Relaxed structures from a DFT study of an adlayer of NH2 on Ru(0001)

They can include metastable forms and reference structures, such as a clean host or a free molecule. Learned potentials proposed many of the starting structures, and made any amorphous part.

A slab (H30N15Ru64), relaxed in rev-vdW-DF2 with the first 32 atoms held:
109
Lattice="10.8425 0 0 -5.4212 9.3898 0 0 0 22.5" pbc="T T F"
Ru 0 1.565 6
Ru 2.711 1.565 6
Ru 5.421 1.565 6
Ru 8.132 1.565 6
Ru -1.355 3.912 6
Ru 1.355 3.912 6
Ru 4.066 3.912 6
Ru 6.777 3.912 6
Ru -2.711 6.26 6
Ru 0 6.26 6
Ru 2.711 6.26 6
Ru 5.421 6.26 6
Ru -4.066 8.607 6
Ru -1.355 8.607 6
Ru 1.355 8.607 6
Ru 4.066 8.607 6
Ru 1.355 0.783 8.138
Ru 4.066 0.783 8.138
Ru 6.777 0.783 8.138
Ru 9.487 0.783 8.138
Ru 0 3.13 8.138
Ru 2.711 3.13 8.138
Ru 5.421 3.13 8.138
Ru 8.132 3.13 8.138
Ru -1.355 5.477 8.138
Ru 1.355 5.477 8.138
Ru 4.066 5.477 8.138
Ru 6.777 5.477 8.138
Ru -2.711 7.825 8.138
Ru 0 7.825 8.138
Ru 2.711 7.825 8.138
Ru 5.421 7.825 8.138
Ru 1.387 3.919 10.244
Ru 2.769 6.284 10.221
Ru -1.335 8.624 10.246
Ru 1.408 8.638 10.221
Ru 0.036 1.582 10.273
Ru 2.737 1.579 10.276
Ru 5.46 1.587 10.272
Ru 8.161 1.581 10.268
Ru -1.327 3.925 10.264
Ru 4.108 3.929 10.27
Ru 6.812 3.93 10.274
Ru -2.683 6.274 10.265
Ru 0.032 6.276 10.261
Ru 5.452 6.274 10.269
Ru -4.031 8.626 10.273
Ru 4.096 8.62 10.261
Ru 1.469 5.47 12.255
Ru 0.049 7.925 12.257
Ru 1.455 0.837 12.448
Ru 6.867 0.812 12.435
Ru 9.577 0.836 12.438
Ru 0.102 3.21 12.44
Ru 5.518 3.191 12.443
Ru 8.236 3.194 12.446
Ru 4.138 5.535 12.438
Ru 6.88 5.538 12.45
Ru -1.212 5.558 12.428
Ru -2.594 7.881 12.444
Ru 2.77 7.864 12.408
Ru 5.513 7.877 12.441
Ru 4.168 0.811 12.453
Ru 2.787 3.208 12.456
N 0.769 2.019 14.012
N 3.489 2.014 14.014
N 6.208 2.007 14.006
N 8.91 2.014 14.014
N 2.094 4.442 14.041
N 4.843 4.372 14.014
N 7.581 4.377 14.01
N -0.496 4.476 14.012
N -1.795 6.721 14.009
N 3.349 6.698 13.995
N 6.198 6.71 14.018
N 2.057 8.943 14.001
N -3.286 9.049 14.019
N -0.525 8.982 14.039
N 4.816 9.04 14
H 0.162 5.065 14.529
H 2.489 6.396 14.457
H -0.956 6.994 14.528
H 1.367 8.348 14.464
H 8.214 1.544 14.593
H 0.042 1.605 14.593
H 2.77 1.6 14.607
H 5.487 1.575 14.581
H 1.392 3.979 14.614
H 4.11 3.96 14.588
H 6.858 3.957 14.593
H 5.443 6.341 14.596
H -4.007 8.625 14.601
H -1.275 8.603 14.613
H 4.093 8.619 14.579
H 0.078 0.043 14.653
H 2.83 0.044 14.663
H 5.565 0.026 14.674
H 1.452 2.424 14.657
H 4.182 2.41 14.654
H 6.896 2.395 14.656
H -1.274 2.46 14.659
H -1.179 4.111 14.682
H -2.578 4.769 14.661
H 2.805 4.801 14.678
H 5.526 4.771 14.663
H -2.454 6.311 14.678
H -3.928 7.054 14.663
H 3.966 7.087 14.72
H 2.706 9.28 14.722

A slab (H30N15Ru64), relaxed in rev-vdW-DF2 with the first 32 atoms held:
109
Lattice="10.8425 0 0 -5.4212 9.3898 0 0 0 22.5" pbc="T T F"
Ru 0 1.565 6
Ru 2.711 1.565 6
Ru 5.421 1.565 6
Ru 8.132 1.565 6
Ru -1.355 3.912 6
Ru 1.355 3.912 6
Ru 4.066 3.912 6
Ru 6.777 3.912 6
Ru -2.711 6.26 6
Ru 0 6.26 6
Ru 2.711 6.26 6
Ru 5.421 6.26 6
Ru -4.066 8.607 6
Ru -1.355 8.607 6
Ru 1.355 8.607 6
Ru 4.066 8.607 6
Ru 1.355 0.783 8.138
Ru 4.066 0.783 8.138
Ru 6.777 0.783 8.138
Ru 9.487 0.783 8.138
Ru 0 3.13 8.138
Ru 2.711 3.13 8.138
Ru 5.421 3.13 8.138
Ru 8.132 3.13 8.138
Ru -1.355 5.477 8.138
Ru 1.355 5.477 8.138
Ru 4.066 5.477 8.138
Ru 6.777 5.477 8.138
Ru -2.711 7.825 8.138
Ru 0 7.825 8.138
Ru 2.711 7.825 8.138
Ru 5.421 7.825 8.138
Ru 0.01 1.608 10.225
Ru 2.711 1.58 10.239
Ru 8.124 1.58 10.245
Ru 4.077 3.943 10.249
Ru -2.737 6.232 10.248
Ru -4.092 8.598 10.237
Ru 1.34 8.603 10.248
Ru 5.429 1.541 10.289
Ru -1.346 3.856 10.262
Ru 1.307 3.926 10.253
Ru 6.785 3.902 10.26
Ru 0.012 6.262 10.28
Ru 2.718 6.274 10.278
Ru 5.421 6.284 10.269
Ru -1.331 8.613 10.261
Ru 4.089 8.62 10.251
Ru 2.68 3.166 12.242
Ru -2.661 7.786 12.226
Ru 1.377 0.796 12.301
Ru 9.571 0.973 12.28
Ru 5.328 3.117 12.309
Ru -1.269 5.307 12.293
Ru 2.828 7.898 12.283
Ru 3.976 0.838 12.372
Ru 6.682 0.755 12.445
Ru 4.039 5.478 12.38
Ru 1.381 5.621 12.41
Ru 7.981 3.138 12.537
Ru 6.819 5.511 12.454
Ru -0.114 7.818 12.491
Ru 5.45 7.967 12.744
Ru 0.423 3.188 13.608
N 7.451 1.766 14.015
N 7.365 4.393 14.042
N 6.308 6.659 14.037
N -1.595 7.511 13.987
N 0.762 8.897 13.995
N 3.837 8.113 14.102
N -4.377 9.2 14.073
N -0.873 1.724 14.194
N 2.336 3.252 14.198
N -0.832 4.686 14.249
N 5.186 3.042 14.396
N 3.708 0.68 14.515
H 8.086 1.106 14.46
H 6.509 4.003 14.519
N 4.091 5.496 14.474
N 1.433 6.079 14.503
H -1.583 6.631 14.508
H 1.56 8.53 14.518
H -3.581 8.689 14.457
H 5.348 2.057 14.578
H 4.195 3.158 14.591
H 5.525 6.257 14.611
H 2.159 6.789 14.632
H -3.746 6.971 14.613
H -1.564 8.371 14.59
H 3.863 8.98 14.646
H 0.036 9.252 14.637
H 6.862 2.17 14.745
H 9.229 2.234 14.684
H 2.435 4.151 14.681
H 7.932 4.949 14.684
H 0.596 6.639 14.703
H 3.944 7.274 14.709
H 2.716 0.693 14.757
H 2.497 2.462 14.829
H -1.534 4.226 14.836
H 0.466 0.06 14.881
H -0.31 1.311 14.945
H 4.647 4.735 14.872
H -0.198 5.201 14.873
H 3.199 5.51 14.976
H 4.114 1.349 15.172
N 0.534 2.989 15.747
H -0.413 3.112 16.139
H 1.024 3.835 16.08

A slab (H30N15Ru64), relaxed in rev-vdW-DF2 with the first 32 atoms held:
109
Lattice="10.8425 0 0 -5.4212 9.3898 0 0 0 22.5" pbc="T T F"
Ru 0 1.565 6
Ru 2.711 1.565 6
Ru 5.421 1.565 6
Ru 8.132 1.565 6
Ru -1.355 3.912 6
Ru 1.355 3.912 6
Ru 4.066 3.912 6
Ru 6.777 3.912 6
Ru -2.711 6.26 6
Ru 0 6.26 6
Ru 2.711 6.26 6
Ru 5.421 6.26 6
Ru -4.066 8.607 6
Ru -1.355 8.607 6
Ru 1.355 8.607 6
Ru 4.066 8.607 6
Ru 1.355 0.783 8.138
Ru 4.066 0.783 8.138
Ru 6.777 0.783 8.138
Ru 9.487 0.783 8.138
Ru 0 3.13 8.138
Ru 2.711 3.13 8.138
Ru 5.421 3.13 8.138
Ru 8.132 3.13 8.138
Ru -1.355 5.477 8.138
Ru 1.355 5.477 8.138
Ru 4.066 5.477 8.138
Ru 6.777 5.477 8.138
Ru -2.711 7.825 8.138
Ru 0 7.825 8.138
Ru 2.711 7.825 8.138
Ru 5.421 7.825 8.138
Ru 5.398 1.569 10.246
Ru -2.713 6.283 10.219
Ru 0.004 6.289 10.195
Ru 5.446 6.262 10.241
Ru 0.004 1.569 10.255
Ru 2.698 1.568 10.286
Ru 8.133 1.59 10.268
Ru -1.332 3.906 10.252
Ru 1.37 3.893 10.255
Ru 4.077 3.92 10.27
Ru 6.772 3.918 10.26
Ru 2.728 6.284 10.264
Ru -4.067 8.614 10.281
Ru -1.35 8.621 10.29
Ru 4.069 8.622 10.282
Ru 1.337 8.65 10.282
Ru 1.322 5.47 12.232
Ru -1.301 5.569 12.218
Ru 8.27 3.235 12.336
Ru 2.572 7.814 12.34
Ru 1.338 0.814 12.428
Ru 4.114 0.804 12.431
Ru 6.858 0.888 12.449
Ru 5.537 3.256 12.441
Ru 4.019 5.538 12.414
Ru 6.778 5.5 12.395
Ru 9.456 0.723 12.484
Ru 0.083 3.229 12.476
Ru 2.818 3.229 12.475
Ru -2.817 7.888 12.481
Ru -0.081 7.884 12.479
Ru 5.309 7.862 12.462
N 6.06 2.032 13.95
N 8.136 0.797 14.034
N 0.535 1.986 14.023
N 3.353 2.005 14.012
N 6.099 4.427 14.011
N 0.605 4.5 14.026
N 3.236 4.536 14.021
N -3.268 6.527 13.961
N -0.675 6.607 14.007
N 4.702 6.651 13.966
N 4.87 9.048 14.058
N -3.27 9.058 14.098
N -0.432 9.108 14.078
H -2.525 5.997 14.416
H -0.282 1.639 14.529
H 2.585 1.606 14.549
H 5.325 1.618 14.518
N 8.54 3.425 14.499
H -0.24 4.737 14.545
H 2.524 5.055 14.534
H 0.183 6.39 14.514
H 3.935 7.032 14.539
N 2.281 7.593 14.509
H 0.181 0.069 14.633
H 5.809 0.053 14.59
H 8.191 1.644 14.613
H 6.775 2.436 14.564
H 6.876 4.038 14.557
H 5.432 6.306 14.59
H -1.301 7.104 14.645
H 2.68 9.343 14.619
H 2.917 0.016 14.674
H 1.157 2.408 14.724
H 3.975 2.474 14.679
H 1.232 4.002 14.661
H 3.907 4.185 14.713
H 5.4 4.772 14.67
H -3.906 6.849 14.7
H -3.905 8.559 14.726
H 4.162 8.637 14.672
H -1.403 3.022 14.78
H -2.195 4.397 14.812
H 2.14 6.618 14.791
H 1.4 8.02 14.809
H -1.047 8.674 14.776

A slab (H30N15Ru64), relaxed in rev-vdW-DF2 with the first 32 atoms held:
109
Lattice="10.8425 0 0 -5.4212 9.3898 0 0 0 22.5" pbc="T T F"
Ru 0 1.565 6
Ru 2.711 1.565 6
Ru 5.421 1.565 6
Ru 8.132 1.565 6
Ru -1.355 3.912 6
Ru 1.355 3.912 6
Ru 4.066 3.912 6
Ru 6.777 3.912 6
Ru -2.711 6.26 6
Ru 0 6.26 6
Ru 2.711 6.26 6
Ru 5.421 6.26 6
Ru -4.066 8.607 6
Ru -1.355 8.607 6
Ru 1.355 8.607 6
Ru 4.066 8.607 6
Ru 1.355 0.783 8.138
Ru 4.066 0.783 8.138
Ru 6.777 0.783 8.138
Ru 9.487 0.783 8.138
Ru 0 3.13 8.138
Ru 2.711 3.13 8.138
Ru 5.421 3.13 8.138
Ru 8.132 3.13 8.138
Ru -1.355 5.477 8.138
Ru 1.355 5.477 8.138
Ru 4.066 5.477 8.138
Ru 6.777 5.477 8.138
Ru -2.711 7.825 8.138
Ru 0 7.825 8.138
Ru 2.711 7.825 8.138
Ru 5.421 7.825 8.138
Ru -1.365 3.868 10.243
Ru 6.783 3.866 10.238
Ru 0.001 6.223 10.209
Ru -2.714 6.256 10.243
Ru -4.075 8.567 10.243
Ru -1.368 8.611 10.239
Ru -0.003 1.561 10.259
Ru 2.718 1.561 10.259
Ru 5.434 1.557 10.291
Ru 8.127 1.575 10.277
Ru 1.353 3.889 10.289
Ru 4.061 3.899 10.302
Ru 2.721 6.239 10.275
Ru 5.41 6.286 10.258
Ru 4.064 8.539 10.261
Ru 1.356 8.592 10.278
Ru 6.774 5.426 12.232
Ru -0.089 7.778 12.243
Ru 1.411 0.705 12.258
Ru 9.56 0.656 12.267
Ru -1.295 5.415 12.254
Ru 2.611 7.828 12.374
Ru 4.027 0.705 12.479
Ru 6.678 0.694 12.465
Ru -0.027 3.013 12.483
Ru 2.723 3.081 12.473
Ru 5.329 3.133 12.453
Ru 1.295 5.432 12.456
Ru 3.932 5.495 12.507
Ru -2.672 7.694 12.457
Ru 8.151 3.013 12.608
Ru 5.423 7.761 12.769
N 6.724 4.014 13.605
N 5.384 0.561 14.041
N 2.586 0.668 14.031
N 7.692 1.558 14.008
N 2.558 5.335 14.022
N -0.031 5.495 14.047
N -1.312 7.642 14.03
N 1.268 2.893 14.054
N -1.321 3.225 14.089
N 4.753 6.402 14.144
N -3.877 7.515 14.086
N 4.766 9.269 14.135
N 4.166 3.119 14.158
H 8.517 1.105 14.415
H 0.126 6.389 14.512
H -1.521 6.781 14.541
N 2.343 7.94 14.531
H 2.693 1.532 14.562
H 1.102 2.023 14.563
H 6.671 4.012 14.638
H -1.38 4.135 14.552
H 2.602 4.493 14.598
H 2.53 6.171 14.618
H -3.79 6.611 14.561
H 0.101 9.098 14.587
H 0.123 0.299 14.654
H 5.484 1.363 14.671
H 1.183 3.645 14.746
H 4.295 3.983 14.693
H 0.175 4.771 14.743
H 5.459 5.905 14.693
H -1.453 8.428 14.668
H -2.735 9.294 14.701
H 7.128 1.966 14.771
H 4.189 2.34 14.825
H -1.275 2.479 14.792
H 4.062 6.848 14.769
H 1.41 7.57 14.76
H -3.918 8.239 14.819
H 4.126 8.806 14.797
H 2.238 8.919 14.815
H -2.611 5.227 16.462
N 7.225 5.246 16.662
H 7.055 6.092 17.213
H 7.04 4.454 17.282

A slab (H32N16Ru64), relaxed in rev-vdW-DF2 with the first 32 atoms held:
112
Lattice="10.8425 0 0 -5.4212 9.3898 0 0 0 22.5" pbc="T T F"
Ru 0 1.565 6
Ru 2.711 1.565 6
Ru 5.421 1.565 6
Ru 8.132 1.565 6
Ru -1.355 3.912 6
Ru 1.355 3.912 6
Ru 4.066 3.912 6
Ru 6.777 3.912 6
Ru -2.711 6.26 6
Ru 0 6.26 6
Ru 2.711 6.26 6
Ru 5.421 6.26 6
Ru -4.066 8.607 6
Ru -1.355 8.607 6
Ru 1.355 8.607 6
Ru 4.066 8.607 6
Ru 1.355 0.783 8.138
Ru 4.066 0.783 8.138
Ru 6.777 0.783 8.138
Ru 9.487 0.783 8.138
Ru 0 3.13 8.138
Ru 2.711 3.13 8.138
Ru 5.421 3.13 8.138
Ru 8.132 3.13 8.138
Ru -1.355 5.477 8.138
Ru 1.355 5.477 8.138
Ru 4.066 5.477 8.138
Ru 6.777 5.477 8.138
Ru -2.711 7.825 8.138
Ru 0 7.825 8.138
Ru 2.711 7.825 8.138
Ru 5.421 7.825 8.138
Ru 0.038 1.585 10.259
Ru 2.749 1.585 10.26
Ru 5.459 1.585 10.26
Ru 8.17 1.585 10.26
Ru -1.317 3.932 10.259
Ru 1.393 3.932 10.259
Ru 4.104 3.932 10.26
Ru 6.815 3.932 10.26
Ru -2.672 6.28 10.26
Ru 0.038 6.28 10.26
Ru 2.749 6.28 10.26
Ru 5.459 6.28 10.26
Ru -4.028 8.627 10.26
Ru -1.317 8.627 10.26
Ru 1.394 8.627 10.26
Ru 4.104 8.627 10.26
Ru 1.465 0.844 12.424
Ru 4.176 0.844 12.424
Ru 6.885 0.846 12.424
Ru 9.596 0.846 12.424
Ru 0.108 3.194 12.424
Ru 2.819 3.193 12.423
Ru 5.531 3.191 12.424
Ru 8.241 3.192 12.425
Ru -1.246 5.538 12.424
Ru 1.465 5.539 12.424
Ru 4.175 5.541 12.424
Ru 6.885 5.541 12.424
Ru -2.603 7.89 12.424
Ru 0.108 7.888 12.424
Ru 2.82 7.886 12.424
Ru 5.531 7.887 12.425
N 0.792 2.022 13.997
N 3.503 2.021 13.997
N 6.214 2.021 14
N 8.924 2.021 14
N -0.563 4.368 14.001
N 2.148 4.368 13.999
N 4.858 4.369 13.998
N 7.569 4.369 13.998
N -1.919 6.716 13.997
N 0.792 6.716 13.998
N 3.503 6.716 14
N 6.214 6.716 14
N -3.274 9.064 14.001
N -0.563 9.063 14
N 2.147 9.064 13.998
N 4.858 9.064 13.998
H 0.067 1.601 14.575
H 2.778 1.601 14.576
H 5.489 1.601 14.579
H 8.199 1.6 14.577
H 4.186 2.413 14.65
H -1.287 3.948 14.58
H 1.422 3.948 14.576
H 4.133 3.949 14.576
H 6.844 3.949 14.577
H -2.643 6.296 14.576
H 0.067 6.296 14.576
H 2.778 6.296 14.578
H 5.489 6.296 14.578
H -3.999 8.643 14.578
H -1.288 8.644 14.578
H 1.422 8.643 14.575
H 4.133 8.644 14.577
H 0.118 0.066 14.652
H 2.829 0.066 14.655
H 5.54 0.065 14.654
H 8.251 0.065 14.652
H -1.236 2.412 14.654
H 1.474 2.413 14.651
H 6.896 2.413 14.653
H -2.591 4.76 14.651
H 0.12 4.76 14.654
H 2.829 4.76 14.653
H 5.54 4.76 14.652
H -3.947 7.108 14.654
H -1.236 7.108 14.65
H 1.474 7.108 14.652
H 4.185 7.107 14.654

A slab (H32N16Ru64), relaxed in rev-vdW-DF2 with the first 32 atoms held:
112
Lattice="10.8425 0 0 -5.4212 9.3898 0 0 0 22.5" pbc="T T F"
Ru 0 1.565 6
Ru 2.711 1.565 6
Ru 5.421 1.565 6
Ru 8.132 1.565 6
Ru -1.355 3.912 6
Ru 1.355 3.912 6
Ru 4.066 3.912 6
Ru 6.777 3.912 6
Ru -2.711 6.26 6
Ru 0 6.26 6
Ru 2.711 6.26 6
Ru 5.421 6.26 6
Ru -4.066 8.607 6
Ru -1.355 8.607 6
Ru 1.355 8.607 6
Ru 4.066 8.607 6
Ru 1.355 0.783 8.138
Ru 4.066 0.783 8.138
Ru 6.777 0.783 8.138
Ru 9.487 0.783 8.138
Ru 0 3.13 8.138
Ru 2.711 3.13 8.138
Ru 5.421 3.13 8.138
Ru 8.132 3.13 8.138
Ru -1.355 5.477 8.138
Ru 1.355 5.477 8.138
Ru 4.066 5.477 8.138
Ru 6.777 5.477 8.138
Ru -2.711 7.825 8.138
Ru 0 7.825 8.138
Ru 2.711 7.825 8.138
Ru 5.421 7.825 8.138
Ru 0.021 1.545 10.244
Ru 2.732 1.545 10.244
Ru 5.443 1.545 10.244
Ru 8.153 1.545 10.244
Ru -4.07 8.582 10.224
Ru -1.359 8.582 10.224
Ru 1.351 8.582 10.224
Ru 4.062 8.582 10.224
Ru -1.345 3.898 10.294
Ru 1.365 3.898 10.294
Ru 4.076 3.898 10.294
Ru 6.787 3.898 10.294
Ru -2.723 6.264 10.262
Ru -0.012 6.264 10.262
Ru 2.699 6.264 10.262
Ru 5.409 6.264 10.262
Ru 1.424 0.788 12.3
Ru 4.135 0.788 12.3
Ru 6.845 0.788 12.3
Ru 9.556 0.788 12.3
Ru 0.063 3.033 12.377
Ru 2.773 3.033 12.377
Ru 5.484 3.033 12.377
Ru 8.194 3.033 12.377
Ru -1.418 5.386 12.432
Ru 1.293 5.386 12.432
Ru 4.003 5.385 12.432
Ru 6.714 5.386 12.432
Ru -2.774 7.798 12.441
Ru -0.063 7.798 12.44
Ru 2.648 7.798 12.44
Ru 5.358 7.798 12.44
N -2.798 5.461 13.932
N -0.087 5.461 13.932
N 2.623 5.461 13.932
N 5.334 5.461 13.932
N -4.148 7.795 13.959
N -1.437 7.795 13.958
N 1.273 7.795 13.958
N 3.984 7.795 13.958
N 1.571 0.766 14.339
N 4.282 0.765 14.339
N 6.992 0.765 14.339
N 9.703 0.766 14.339
N 0.233 3.129 14.503
N 2.943 3.129 14.503
N 5.654 3.129 14.503
N 8.364 3.129 14.503
H -0.119 4.552 14.491
H 2.591 4.552 14.491
H 5.302 4.552 14.491
H 8.013 4.552 14.491
H -4.186 8.738 14.455
H -1.476 8.738 14.454
H 1.235 8.738 14.454
H 3.946 8.738 14.455
H -0.171 0.594 14.646
H 2.539 0.594 14.646
H 5.25 0.594 14.646
H 7.96 0.594 14.646
H 1.257 1.677 14.649
H 3.967 1.676 14.65
H 6.678 1.677 14.65
H 9.389 1.676 14.65
H -2.794 6.266 14.552
H -0.084 6.266 14.553
H 2.627 6.266 14.552
H 5.337 6.266 14.553
H -1.44 7.037 14.643
H 1.27 7.037 14.643
H 3.981 7.037 14.643
H 6.691 7.037 14.643
H -1.532 3.421 14.78
H 1.178 3.421 14.78
H 3.889 3.421 14.78
H 6.599 3.421 14.78
H -0.078 2.411 15.157
H 2.633 2.411 15.157
H 5.344 2.411 15.157
H 8.054 2.411 15.157
